Relaxed point defects in Mo4S8Br4F2Hf3N6Zr3 (P1)

Each is one defect in a periodic cell, named by the atoms that it adds and removes. Nearby atoms may have rearranged, and its site needn't be the most stable one. Unless it was free, the lattice is the bulk crystal's, which may come from another functional.

P in place of one S atom (Br12F6Hf9Mo12N18PS23Zr9, charge +1), relaxed in r2SCAN+rVV10:
90
Lattice="-0.0029 -10.8637 -0.2993 -9.4093 5.43 0.3008 1.3297 -0.4826 -16.2385" pbc="T T T"
Mo 0.888 -10.917 -16.462
Mo -0.687 -8.247 -16.353
Mo -3.822 -8.209 -16.318
Mo -2.3 -5.461 -16.273
Mo 0.922 -5.465 -16.294
Mo -5.391 -5.495 -16.227
Mo -3.815 -2.771 -16.174
Mo -0.681 -2.77 -16.212
Mo -6.952 -2.776 -16.106
Mo -5.387 -0.063 -16.059
Mo -2.253 -0.056 -16.119
Mo -6.956 2.659 -15.972
P -0.686 -6.422 -14.859
S -2.242 -9.168 -14.788
S 0.918 -9.159 -14.833
S -6.921 -6.444 -14.669
S -3.814 -6.438 -14.699
S 0.918 -3.701 -14.682
S -5.358 -3.727 -14.6
S -2.234 -3.709 -14.644
S -3.785 -1.014 -14.565
S -0.66 -1.004 -14.597
S -6.918 -1.013 -14.478
S -5.362 1.713 -14.449
Br -0.831 -6.508 -12.609
Br -8.024 -5.835 -11.554
Br -4.884 -0.403 -11.429
F -1.755 -9.52 -10.863
F -4.823 -7.723 -10.773
F -4.822 -4.033 -10.665
F -1.752 -2.254 -10.67
F -7.916 -2.262 -10.544
F -7.959 1.327 -10.466
Hf 0.371 -9.477 -9.798
Hf 0.523 -5.902 -9.652
Hf -2.797 -7.826 -9.644
Hf -5.806 -5.911 -9.604
Hf 0.364 -2.34 -9.606
Hf -2.799 -3.989 -9.534
Hf -5.903 -2.335 -9.458
Hf -2.688 -0.472 -9.465
N -0.7 -7.62 -9.4
Hf -5.901 1.376 -9.362
N -3.638 -5.919 -9.303
N -0.708 -4.219 -9.301
N -6.941 -4.186 -9.105
N -3.826 -2.211 -9.06
N -0.57 -0.491 -9.112
N -6.817 -0.491 -8.962
N -3.826 1.238 -8.963
N -6.946 3.193 -8.919
N 0.395 -9.52 -7.701
N -2.727 -7.822 -7.578
N 0.48 -5.964 -7.578
N -5.754 -5.972 -7.508
N -2.731 -4.109 -7.474
N 0.393 -2.413 -7.509
N -5.871 -2.392 -7.345
N -2.651 -0.531 -7.349
Zr -0.616 -7.767 -7.17
N -5.867 1.317 -7.245
Zr -3.711 -5.981 -7.068
Zr -0.619 -4.193 -7.069
Zr -6.884 -4.191 -6.962
Zr -0.588 -0.548 -6.966
Zr -3.757 -2.332 -6.916
Zr -6.854 -0.55 -6.814
Zr -3.755 1.238 -6.816
Zr -6.886 3.086 -6.77
Br -1.608 -9.639 -5.203
Br -4.767 -7.825 -5.107
Br -7.884 -6.053 -5.057
Br -1.61 -6.042 -5.139
Br -4.749 -4.239 -5.006
Br -1.613 -2.422 -5.01
Br -7.921 -2.412 -4.903
Br -4.745 -0.611 -4.895
Br -7.911 1.217 -4.803
S -3.613 -8.592 -1.699
S -0.457 -8.584 -1.745
S -5.193 -5.883 -1.613
S -2.038 -5.867 -1.597
S -3.6 -3.129 -1.56
S -0.469 -3.147 -1.594
S -8.321 -5.868 -1.546
S -6.743 -3.152 -1.494
S -2.035 -0.436 -1.493
S -8.304 -0.447 -1.39
S -5.18 -0.432 -1.44
S -6.741 2.274 -1.345

P in place of one S atom (Br12F6Hf9Mo12N18PS23Zr9, atomic moments summing to 0.7 μB), loosely relaxed in r2SCAN+rVV10:
90
Lattice="-0.0029 -10.8637 -0.2993 -9.4093 5.43 0.3008 1.3297 -0.4826 -16.2385" pbc="T T T"
Mo 1.176 -11.071 -16.51
Mo -3.54 -8.367 -16.372
Mo 1.19 -5.633 -16.375
Mo -5.101 -5.651 -16.267
Mo -1.974 -5.639 -16.322
Mo -3.525 -2.927 -16.215
Mo -1.968 -0.209 -16.167
Mo -5.099 -0.215 -16.108
Mo -6.67 2.502 -16.014
S -1.952 -9.308 -14.847
S -3.516 -6.608 -14.753
S -0.364 -6.595 -14.812
S -6.64 -6.596 -14.699
S -1.926 -3.861 -14.704
S 1.19 -3.863 -14.747
S -0.374 -1.155 -14.654
S -8.196 -3.868 -14.604
S -5.067 -3.883 -14.648
S -6.64 -1.178 -14.553
S -3.501 -1.164 -14.599
S -5.078 1.557 -14.5
Br -1.901 -5.763 -11.643
Br -8.172 -5.765 -11.546
Br -5.034 -0.334 -11.444
F -1.885 -9.411 -10.865
F -5.019 -7.601 -10.769
F -5.02 -3.982 -10.665
F -1.881 -2.17 -10.67
F -8.157 -2.171 -10.568
F -8.158 1.45 -10.465
Hf 0.193 -9.386 -9.762
Hf -2.943 -7.679 -9.662
Hf 0.282 -5.817 -9.663
Hf -5.99 -5.818 -9.564
Hf -2.942 -3.957 -9.559
Hf 0.195 -2.248 -9.565
Hf -6.079 -2.25 -9.463
Hf -2.851 -0.386 -9.464
Hf -6.078 1.476 -9.36
N -0.845 -7.587 -9.287
N -3.889 -5.831 -9.188
N -0.845 -4.074 -9.189
N -7.119 -4.075 -9.09
N -3.98 -2.158 -9.088
N -0.75 -0.399 -9.092
N -7.025 -0.4 -8.989
N -3.98 1.359 -8.99
N -7.116 3.275 -8.889
N 0.238 -9.463 -7.654
N -2.897 -7.719 -7.551
N 0.296 -5.876 -7.551
N -5.976 -5.877 -7.455
N 0.24 -2.288 -7.456
N -2.896 -4.034 -7.449
N -6.034 -2.29 -7.355
N -2.837 -0.444 -7.355
N -6.033 1.4 -7.253
Zr -0.786 -7.689 -7.137
Zr -3.902 -5.891 -7.036
Zr -0.785 -4.091 -7.037
Zr -7.06 -4.094 -6.939
Zr -3.922 -2.256 -6.938
Zr -0.761 -0.458 -6.94
Zr -7.035 -0.459 -6.838
Zr -3.921 1.339 -6.839
Zr -7.059 3.176 -6.739
Br -1.791 -9.564 -5.185
Br -4.93 -7.755 -5.082
Br -1.787 -5.947 -5.085
Br -8.064 -5.948 -5.015
Br -4.928 -4.133 -4.984
Br -1.792 -2.323 -4.983
Br -8.065 -2.324 -4.883
Br -4.925 -0.516 -4.915
Br -8.065 1.296 -4.784
S -3.333 -8.746 -1.752
S -0.168 -8.746 -1.802
S -4.898 -6.033 -1.65
S -0.181 -3.292 -1.651
S -8.027 -6.027 -1.58
P -1.744 -6.021 -1.638
S -6.442 -3.317 -1.55
S -3.317 -3.294 -1.601
S -4.889 -0.592 -1.481
S -1.748 -0.577 -1.549
S -8.008 -0.6 -1.45
S -6.463 2.117 -1.397
Mo -1.726 -7.89 -0.19
Mo -1.724 -2.429 -0.038
Mo -7.982 -2.454 0.061

P in place of one S atom (Br28F14Hf21Mo28N42PS55Zr21, charge -1), relaxed in r2SCAN+rVV10:
210
Lattice="-3.1325 16.2949 0.4993 15.6832 -5.4288 -0.4017 7.6036 -0.4814 -16.3393" pbc="T T T"
Mo 23.133 -5.633 -16.694
Mo 18.422 -2.928 -16.55
Mo 21.565 -2.917 -16.613
Mo 15.288 -2.928 -16.492
Mo 20.004 -0.211 -16.501
Mo 21.566 2.517 -16.45
Mo 13.726 -0.21 -16.385
Mo 16.865 -0.211 -16.447
Mo 18.433 2.507 -16.398
Mo 10.591 -0.208 -16.343
Mo 9.027 2.503 -16.251
Mo 12.159 2.503 -16.293
Mo 15.298 2.506 -16.346
Mo 16.862 5.226 -16.285
Mo 19.999 5.231 -16.343
Mo 7.445 5.22 -16.161
Mo 10.584 5.219 -16.193
Mo 13.726 5.223 -16.242
Mo 15.291 7.939 -16.192
Mo 18.43 7.946 -16.248
Mo 16.86 10.662 -16.151
Mo 9.013 7.937 -16.099
Mo 12.153 7.936 -16.147
Mo 13.72 10.654 -16.087
Mo 7.449 10.658 -15.986
Mo 10.586 10.654 -16.042
Mo 5.883 13.373 -15.892
Mo 9.022 13.37 -15.945
S 16.884 -3.867 -14.979
S 20.028 -3.857 -15.03
S 15.328 -1.162 -14.876
S 18.465 -1.162 -14.933
P 21.603 -1.163 -14.928
S 20.033 1.555 -14.883
S 9.046 -1.153 -14.777
S 12.177 -1.16 -14.827
S 13.755 1.565 -14.778
S 16.894 1.556 -14.827
S 18.463 4.271 -14.777
S 7.47 1.58 -14.685
S 10.614 1.559 -14.723
S 12.182 4.27 -14.678
S 15.314 4.27 -14.728
S 16.888 7.002 -14.679
S 20.022 6.999 -14.722
S 9.024 4.27 -14.635
S 10.605 6.992 -14.585
S 13.746 6.991 -14.622
S 15.325 9.709 -14.578
S 18.45 9.716 -14.635
S 7.467 6.978 -14.529
S 9.044 9.698 -14.477
S 12.173 9.7 -14.528
S 5.902 9.705 -14.428
S 7.477 12.432 -14.377
S 10.612 12.421 -14.421
Br 13.787 -0.329 -11.744
Br 7.514 -0.331 -11.643
Br 16.926 5.105 -11.645
Br 10.654 5.105 -11.543
Br 4.354 5.119 -11.429
Br 13.789 10.536 -11.444
Br 7.516 10.536 -11.344
F 20.073 -3.973 -11.077
F 16.936 -2.162 -10.981
F 10.665 -2.165 -10.881
F 16.936 1.458 -10.877
F 10.665 1.457 -10.778
F 13.803 3.268 -10.782
F 7.53 3.267 -10.677
F 13.804 6.89 -10.679
F 16.942 8.701 -10.682
F 7.53 6.89 -10.577
F 10.668 8.701 -10.582
F 4.394 8.699 -10.48
F 10.667 12.321 -10.479
F 4.394 12.319 -10.378
Hf 15.879 -3.951 -9.871
Hf 19.015 -2.241 -9.876
Hf 12.742 -2.246 -9.774
Hf 15.969 -0.382 -9.773
Hf 9.696 -0.383 -9.675
Hf 12.742 1.48 -9.672
Hf 15.881 3.186 -9.675
Hf 6.469 1.48 -9.574
Hf 9.606 3.186 -9.576
Hf 12.834 5.05 -9.576
Hf 15.882 6.912 -9.572
N 17.975 -4.067 -9.502
Hf 6.559 5.049 -9.479
Hf 9.607 6.911 -9.473
Hf 12.745 8.619 -9.475
Hf 15.973 10.483 -9.476
N 14.839 -2.152 -9.399
N 18.064 -0.394 -9.397
Hf 3.334 6.907 -9.372
Hf 6.471 8.616 -9.374
Hf 9.699 10.481 -9.375
N 11.795 -0.395 -9.302
N 14.839 1.364 -9.301
N 17.978 3.281 -9.3
Hf 3.425 10.478 -9.274
Hf 6.472 12.341 -9.271
N 5.522 -0.396 -9.201
N 8.567 1.362 -9.202
N 11.704 3.28 -9.2
N 14.934 5.037 -9.203
Hf 3.336 14.048 -9.175
N 5.43 3.28 -9.1
N 8.659 5.037 -9.103
N 11.705 6.795 -9.102
N 14.843 8.713 -9.1
N 5.432 6.795 -8.999
N 8.569 8.712 -8.999
N 11.798 10.469 -9.002
N 5.524 10.467 -8.901
N 8.569 12.225 -8.902
N 2.296 12.224 -8.801
N 5.434 14.142 -8.799
N 15.922 -4.028 -7.765
N 12.785 -2.287 -7.667
N 15.98 -0.441 -7.665
N 9.709 -0.442 -7.567
N 12.785 1.404 -7.565
N 15.924 3.146 -7.567
N 6.513 1.403 -7.465
N 9.65 3.145 -7.468
N 12.847 4.991 -7.468
N 15.925 6.836 -7.466
Zr 18.033 -4.087 -7.351
N 3.377 3.144 -7.366
N 6.573 4.99 -7.368
N 9.651 6.835 -7.365
N 12.789 8.578 -7.367
N 15.986 10.424 -7.368
N 3.378 6.833 -7.263
N 6.516 8.577 -7.266
N 9.712 10.422 -7.267
Zr 14.895 -2.25 -7.248
N 3.438 10.42 -7.166
N 6.516 12.265 -7.164
Zr 5.511 -0.455 -7.05
Zr 11.784 -0.454 -7.15
Zr 8.623 1.342 -7.051
Zr 14.895 1.343 -7.149
Zr 14.922 4.978 -7.051
N 3.38 14.007 -7.067
Zr 5.487 3.181 -6.95
Zr 11.76 3.182 -7.05
Zr 8.648 4.977 -6.952
Zr 11.761 6.774 -6.951
Zr 14.899 8.615 -6.95
Zr 11.787 10.41 -6.85
Zr 2.373 4.976 -6.847
Zr 5.487 6.773 -6.85
Zr 8.626 8.613 -6.849
Zr 2.351 8.61 -6.748
Zr 5.514 10.408 -6.749
Zr 8.626 12.205 -6.749
Zr 2.352 12.204 -6.65
Zr 5.49 14.044 -6.649
Br 13.889 -4.13 -5.295
Br 17.027 -2.319 -5.297
Br 10.751 -2.319 -5.196
Br 13.888 -0.508 -5.225
Br 7.615 -0.508 -5.123
Br 10.752 1.303 -5.096
Br 13.89 3.114 -5.097
Br 4.48 1.3 -4.994
Br 7.618 3.112 -4.996
Br 10.752 4.924 -5.024
Br 13.891 6.735 -4.996
Br 4.48 4.923 -4.922
Br 7.617 6.733 -4.895
Br 10.756 8.543 -4.895
Br 13.892 10.356 -4.924
Br 1.342 6.731 -4.794
Br 4.482 8.544 -4.794
Br 7.619 10.355 -4.822
Br 1.344 10.354 -4.722
Br 4.482 12.164 -4.695
Br 1.346 13.975 -4.595
S 15.519 -3.305 -1.885
S 12.352 -3.304 -1.835
S 13.934 -0.586 -1.775
S 7.662 -0.591 -1.658
S 10.796 -0.598 -1.731
S 12.375 2.138 -1.681
S 4.531 -0.589 -1.62
S 6.1 2.123 -1.571
S 9.236 2.126 -1.624
S 10.8 4.849 -1.558
S 13.937 4.853 -1.624
S 2.966 2.124 -1.526
S 4.529 4.841 -1.459
S 7.668 4.844 -1.52
S 9.232 7.56 -1.471
S 12.369 7.566 -1.524
S 1.4 4.832 -1.434
S 2.956 7.555 -1.374
S 6.095 7.557 -1.422
S 7.658 10.275 -1.359
S 10.802 10.281 -1.426
S -0.186 7.571 -1.334
S 1.386 10.278 -1.259
S 4.525 10.273 -1.321
S 6.091 12.985 -1.275
S -0.178 12.991 -1.17
S 2.959 12.988 -1.222
S -1.742 15.708 -1.059
